Relaxed structures from a DFT study of the fcc Au(111) / fcc Rh(111) junction

They can include metastable forms and reference structures, such as a clean host or a free molecule. Learned potentials proposed many of the starting structures, and made any amorphous part.

The stack (Au63Rh80), relaxed in r2SCAN under constraints:
143
Lattice="10.6327 0 0 -5.3164 9.2082 0 0 0 34" pbc="T T F"
Au 6.134 0.236 6.5
Au 3.272 0.944 6.5
Au 0.409 1.653 6.5
Au 8.179 2.361 6.5
Au 5.316 3.069 6.5
Au 2.454 3.778 6.5
Au -0.409 4.486 6.5
Au 7.361 5.194 6.5
Au 4.498 5.903 6.5
Au 1.636 6.611 6.5
Au -1.227 7.319 6.5
Au -4.09 8.028 6.5
Au 3.681 8.736 6.5
Au 1.636 0.472 8.842
Au 9.406 1.181 8.842
Au 6.543 1.889 8.842
Au 3.681 2.597 8.842
Au 0.818 3.306 8.842
Au -2.045 4.014 8.842
Au 5.725 4.722 8.842
Au 2.863 5.43 8.842
Au 0 6.139 8.842
Au -2.863 6.847 8.842
Au 4.907 7.555 8.842
Au 2.045 8.264 8.842
Au -0.818 8.972 8.842
Au -0.006 0.027 11.168
Au 7.8 0.735 11.172
Au 4.911 1.397 11.169
Au 2.059 2.121 11.198
Au -0.826 2.866 11.173
Au 6.909 3.566 11.172
Au 4.047 4.253 11.182
Au 1.207 4.931 11.192
Au -1.661 5.656 11.194
Au 6.095 6.386 11.161
Au 3.264 7.111 11.187
Au 0.418 7.781 11.155
Au -2.45 8.489 11.155
Au 6.271 0.203 13.477
Au 3.288 0.834 13.533
Au 0.388 1.741 13.505
Au 8.137 2.484 13.484
Au 5.225 3.009 13.481
Au 7.24 5.289 13.528
Au 4.388 5.885 13.529
Au 1.61 6.541 13.496
Au -1.155 7.288 13.5
Au -4.088 8.064 13.463
Au 2.405 3.751 13.625
Au -0.432 4.509 13.624
Au 3.747 8.78 13.589
Au 1.4 0.553 15.811
Au 9.364 1.533 15.795
Au 6.559 1.909 15.784
Au 3.532 2.361 15.811
Au -2.19 4.328 15.808
Au 5.369 4.548 15.798
Au -2.668 7.132 15.813
Au 5.128 7.37 15.817
Au 2.395 7.751 15.828
Au -0.324 8.742 15.804
Au 1.211 4.987 15.858
Rh 5.221 1.212 18.112
Rh 7.902 1.195 18.135
Rh 1.278 3.499 18.13
Rh 6.594 3.515 18.111
Rh -0.087 5.798 18.127
Rh 2.581 5.831 18.104
Rh -4.053 8.109 18.133
Rh -0.042 1.204 18.164
Rh 2.603 1.223 18.17
Rh -1.36 3.464 18.166
Rh 3.935 3.558 18.161
Rh -2.718 5.775 18.165
Rh 5.24 5.832 18.169
Rh -1.42 8.089 18.169
Rh 1.211 8.127 18.177
Rh 3.892 8.132 18.156
Rh 1.262 1.978 20.329
Rh 3.918 1.988 20.327
Rh 6.568 1.976 20.316
Rh 9.231 1.959 20.331
Rh -0.067 4.272 20.316
Rh 2.589 4.288 20.308
Rh 5.258 4.283 20.325
Rh 7.908 4.262 20.327
Rh -1.404 6.571 20.326
Rh 1.248 6.579 20.313
Rh 3.907 6.585 20.316
Rh 6.578 6.58 20.327
Rh -2.738 8.884 20.331
Rh -0.089 8.891 20.328
Rh 2.574 8.884 20.325
Rh 5.244 8.875 20.325
Rh 1.259 0.441 22.545
Rh 3.913 0.447 22.542
Rh 6.571 0.442 22.539
Rh 9.231 0.435 22.539
Rh -0.068 2.742 22.529
Rh 2.59 2.749 22.538
Rh 5.248 2.745 22.541
Rh 7.904 2.738 22.54
Rh -1.395 5.04 22.534
Rh 1.26 5.046 22.534
Rh 3.916 5.048 22.526
Rh 6.58 5.043 22.537
Rh -2.729 7.346 22.543
Rh -0.073 7.345 22.53
Rh 2.582 7.346 22.532
Rh 5.247 7.346 22.54
Rh -0.07 1.208 24.726
Rh 2.588 1.208 24.726
Rh 5.246 1.208 24.726
Rh 7.904 1.208 24.726
Rh -1.399 3.51 24.726
Rh 1.259 3.51 24.726
Rh 3.917 3.51 24.726
Rh 6.575 3.51 24.726
Rh -2.728 5.812 24.726
Rh -0.07 5.812 24.726
Rh 2.588 5.812 24.726
Rh 5.246 5.812 24.726
Rh -4.057 8.114 24.726
Rh -1.399 8.114 24.726
Rh 1.259 8.114 24.726
Rh 3.917 8.114 24.726
Rh 1.259 1.975 26.934
Rh 3.917 1.975 26.934
Rh 6.575 1.975 26.934
Rh 9.233 1.975 26.934
Rh -0.07 4.277 26.934
Rh 2.588 4.277 26.934
Rh 5.246 4.277 26.934
Rh 7.904 4.277 26.934
Rh -1.399 6.579 26.934
Rh 1.259 6.579 26.934
Rh 3.917 6.579 26.934
Rh 6.575 6.579 26.934
Rh -2.728 8.881 26.934
Rh -0.07 8.881 26.934
Rh 2.588 8.881 26.934
Rh 5.246 8.881 26.934

The stack (Au65Rh79), relaxed in r2SCAN under constraints:
144
Lattice="10.6327 0 0 -5.3164 9.2082 0 0 0 34" pbc="T T F"
Au 6.134 0.236 6.5
Au 3.272 0.944 6.5
Au 0.409 1.653 6.5
Au 8.179 2.361 6.5
Au 5.316 3.069 6.5
Au 2.454 3.778 6.5
Au -0.409 4.486 6.5
Au 7.361 5.194 6.5
Au 4.498 5.903 6.5
Au 1.636 6.611 6.5
Au -1.227 7.319 6.5
Au -4.09 8.028 6.5
Au 3.681 8.736 6.5
Au 1.636 0.472 8.842
Au 9.406 1.181 8.842
Au 6.543 1.889 8.842
Au 3.681 2.597 8.842
Au 0.818 3.306 8.842
Au -2.045 4.014 8.842
Au 5.725 4.722 8.842
Au 2.863 5.43 8.842
Au 0 6.139 8.842
Au -2.863 6.847 8.842
Au 4.907 7.555 8.842
Au 2.045 8.264 8.842
Au -0.818 8.972 8.842
Au 7.736 0.733 11.167
Au 4.876 1.428 11.175
Au 2.047 2.124 11.18
Au -0.795 2.848 11.167
Au 6.953 3.562 11.168
Au 4.074 4.255 11.176
Au 1.239 4.986 11.189
Au -1.631 5.676 11.196
Au 6.131 6.353 11.167
Au 3.233 7.087 11.174
Au 0.397 7.797 11.207
Au -2.461 8.499 11.191
Au 5.301 9.185 11.164
Au 6.027 0.338 13.524
Au 0.42 1.574 13.476
Au 8.217 2.431 13.473
Au 5.328 3.128 13.508
Au 2.461 3.758 13.546
Au -0.298 4.52 13.526
Au 4.416 5.924 13.504
Au -4.137 7.905 13.504
Au 3.574 8.748 13.47
Au 3.189 0.93 13.578
Au 7.395 5.154 13.575
Au -1.234 7.316 13.559
Au 1.621 6.672 13.65
Au 9.371 1.17 15.733
Au 6.769 2.408 15.916
Au 3.92 2.568 15.894
Au 1.117 2.827 15.923
Au 5.572 4.96 15.888
Au -2.766 6.594 15.918
Au 4.269 7.482 15.92
Au -1.127 8.972 15.918
Au -3.991 9.148 15.941
Au -1.481 4.048 15.957
Au 2.641 5.197 16.035
Au 0.158 6.337 16.047
Au 1.687 8.725 15.958
Rh 6.724 1.129 18.325
Rh 1.39 1.217 18.319
Rh 4.06 1.175 18.3
Rh 0.043 3.495 18.332
Rh 2.704 3.493 18.286
Rh 5.378 3.457 18.269
Rh 8.014 3.451 18.33
Rh -1.278 5.766 18.293
Rh 4.082 5.793 18.292
Rh 6.713 5.772 18.3
Rh 0.092 8.047 18.285
Rh 2.76 8.045 18.333
Rh -2.589 8.1 18.263
Rh 5.407 8.102 18.321
Rh 9.369 1.171 18.37
Rh 0.087 5.03 20.438
Rh 2.712 5.025 20.432
Rh -1.25 7.304 20.444
Rh 1.404 7.281 20.441
Rh 0.075 0.411 20.495
Rh 2.73 0.409 20.469
Rh 5.386 0.389 20.475
Rh 8.04 0.388 20.496
Rh -1.265 2.716 20.497
Rh 1.398 2.737 20.475
Rh 4.05 2.714 20.468
Rh 6.701 2.694 20.48
Rh -2.588 5 20.48
Rh 5.384 4.997 20.472
Rh -3.906 7.308 20.469
Rh 4.062 7.296 20.479
Rh 0.068 1.945 22.692
Rh 2.725 1.944 22.689
Rh 5.377 1.935 22.691
Rh 8.04 1.936 22.69
Rh -1.265 4.244 22.693
Rh 4.053 4.241 22.689
Rh 6.71 4.237 22.69
Rh 1.397 4.252 22.685
Rh -2.588 6.541 22.683
Rh 0.072 6.543 22.677
Rh 2.727 6.541 22.685
Rh 5.389 6.538 22.692
Rh -3.916 8.845 22.686
Rh -1.262 8.844 22.682
Rh 1.394 8.843 22.692
Rh 4.057 8.842 22.692
Rh 1.397 1.171 24.878
Rh 4.055 1.171 24.878
Rh 6.713 1.171 24.878
Rh 9.371 1.171 24.878
Rh 0.067 3.473 24.878
Rh 2.726 3.473 24.878
Rh 5.384 3.473 24.878
Rh 8.042 3.473 24.878
Rh -1.262 5.776 24.878
Rh 1.397 5.776 24.878
Rh 4.055 5.776 24.878
Rh 6.713 5.776 24.878
Rh -2.591 8.078 24.878
Rh 0.067 8.078 24.878
Rh 2.726 8.078 24.878
Rh 5.384 8.078 24.878
Rh 0.067 0.404 27.085
Rh 2.726 0.404 27.085
Rh 5.384 0.404 27.085
Rh 8.042 0.404 27.085
Rh -1.262 2.706 27.085
Rh 1.397 2.706 27.085
Rh 4.055 2.706 27.085
Rh 6.713 2.706 27.085
Rh -2.591 5.008 27.085
Rh 0.067 5.008 27.085
Rh 2.726 5.008 27.085
Rh 5.384 5.008 27.085
Rh -3.92 7.31 27.085
Rh -1.262 7.31 27.085
Rh 1.397 7.31 27.085
Rh 4.055 7.31 27.085

One of the parted halves (Au65), relaxed in r2SCAN with the first 26 atoms held:
65
Lattice="10.6327 0 0 -5.3164 9.2082 0 0 0 34" pbc="T T F"
Au 6.134 0.236 6.5
Au 3.272 0.944 6.5
Au 0.409 1.653 6.5
Au 8.179 2.361 6.5
Au 5.316 3.069 6.5
Au 2.454 3.778 6.5
Au -0.409 4.486 6.5
Au 7.361 5.194 6.5
Au 4.498 5.903 6.5
Au 1.636 6.611 6.5
Au -1.227 7.319 6.5
Au -4.09 8.028 6.5
Au 3.681 8.736 6.5
Au 1.636 0.472 8.842
Au 9.406 1.181 8.842
Au 6.543 1.889 8.842
Au 3.681 2.597 8.842
Au 0.818 3.306 8.842
Au -2.045 4.014 8.842
Au 5.725 4.722 8.842
Au 2.863 5.43 8.842
Au 0 6.139 8.842
Au -2.863 6.847 8.842
Au 4.907 7.555 8.842
Au 2.045 8.264 8.842
Au -0.818 8.972 8.842
Au 10.598 0.017 11.177
Au 7.735 0.725 11.177
Au 4.872 1.433 11.177
Au 2.01 2.142 11.177
Au -0.853 2.85 11.177
Au 6.917 3.558 11.177
Au 4.054 4.267 11.177
Au 1.192 4.975 11.177
Au -1.671 5.683 11.177
Au 6.099 6.392 11.177
Au 3.237 7.1 11.177
Au 0.374 7.808 11.177
Au -2.489 8.517 11.177
Au 6.061 0.271 13.512
Au 3.199 0.979 13.512
Au 0.336 1.688 13.512
Au 8.106 2.396 13.512
Au 5.244 3.104 13.512
Au 2.381 3.813 13.512
Au -0.482 4.521 13.512
Au 7.288 5.229 13.512
Au 4.426 5.938 13.512
Au 1.563 6.646 13.512
Au -1.3 7.354 13.512
Au -4.162 8.063 13.512
Au 3.608 8.771 13.512
Au 1.545 0.528 15.876
Au 9.315 1.236 15.877
Au 6.452 1.944 15.877
Au 3.59 2.653 15.877
Au 0.727 3.361 15.876
Au -2.135 4.069 15.876
Au 5.634 4.778 15.876
Au 2.772 5.486 15.876
Au -0.091 6.194 15.876
Au -2.954 6.903 15.876
Au 4.817 7.611 15.877
Au 1.954 8.319 15.877
Au -0.909 9.028 15.876

One of the parted halves (Rh80), relaxed in r2SCAN with the first 32 atoms held:
80
Lattice="10.6327 0 0 -5.3164 9.2082 0 0 0 34" pbc="T T F"
Rh -0.741 1.714 24.905
Rh 1.917 1.714 24.905
Rh 4.575 1.714 24.905
Rh 7.233 1.714 24.905
Rh -2.071 4.016 24.905
Rh 0.588 4.016 24.905
Rh 3.246 4.016 24.905
Rh 5.904 4.016 24.905
Rh -3.4 6.318 24.905
Rh -0.741 6.318 24.905
Rh 1.917 6.318 24.905
Rh 4.575 6.318 24.905
Rh -4.729 8.62 24.905
Rh -2.071 8.62 24.905
Rh 0.588 8.62 24.905
Rh 3.246 8.62 24.905
Rh 1.917 0.179 27.112
Rh 4.575 0.179 27.112
Rh 7.233 0.179 27.112
Rh 9.891 0.179 27.112
Rh 0.588 2.482 27.112
Rh 3.246 2.482 27.112
Rh 5.904 2.482 27.112
Rh 8.562 2.482 27.112
Rh -0.741 4.784 27.112
Rh 1.917 4.784 27.112
Rh 4.575 4.784 27.112
Rh 7.233 4.784 27.112
Rh -2.071 7.086 27.112
Rh 0.588 7.086 27.112
Rh 3.246 7.086 27.112
Rh 5.904 7.086 27.112
Rh -0.739 1.715 18.333
Rh 1.918 1.714 18.333
Rh 4.578 1.715 18.333
Rh 7.235 1.715 18.334
Rh -2.069 4.017 18.333
Rh 0.59 4.017 18.334
Rh 3.248 4.017 18.333
Rh 5.906 4.017 18.334
Rh -3.397 6.319 18.333
Rh -0.739 6.319 18.334
Rh 1.919 6.318 18.334
Rh 4.577 6.319 18.334
Rh -4.726 8.62 18.333
Rh -2.069 8.621 18.334
Rh 0.59 8.621 18.334
Rh 3.248 8.62 18.333
Rh 1.915 0.181 20.503
Rh 4.573 0.181 20.502
Rh 7.232 0.181 20.503
Rh 9.889 0.181 20.503
Rh 0.586 2.483 20.502
Rh 3.244 2.482 20.504
Rh 5.902 2.483 20.504
Rh 8.561 2.483 20.503
Rh -0.743 4.785 20.504
Rh 1.915 4.785 20.503
Rh 4.573 4.784 20.504
Rh 7.232 4.785 20.502
Rh -2.072 7.087 20.504
Rh 0.586 7.087 20.502
Rh 3.244 7.087 20.503
Rh 5.903 7.087 20.503
Rh 0.587 0.948 22.706
Rh 3.245 0.948 22.706
Rh 5.903 0.948 22.707
Rh 8.561 0.948 22.706
Rh -0.742 3.249 22.706
Rh 1.916 3.25 22.706
Rh 4.574 3.25 22.706
Rh 7.232 3.249 22.706
Rh -2.072 5.552 22.706
Rh 0.587 5.552 22.706
Rh 3.245 5.552 22.706
Rh 5.903 5.552 22.706
Rh -3.401 7.854 22.706
Rh -0.743 7.853 22.706
Rh 1.916 7.854 22.706
Rh 4.574 7.854 22.706
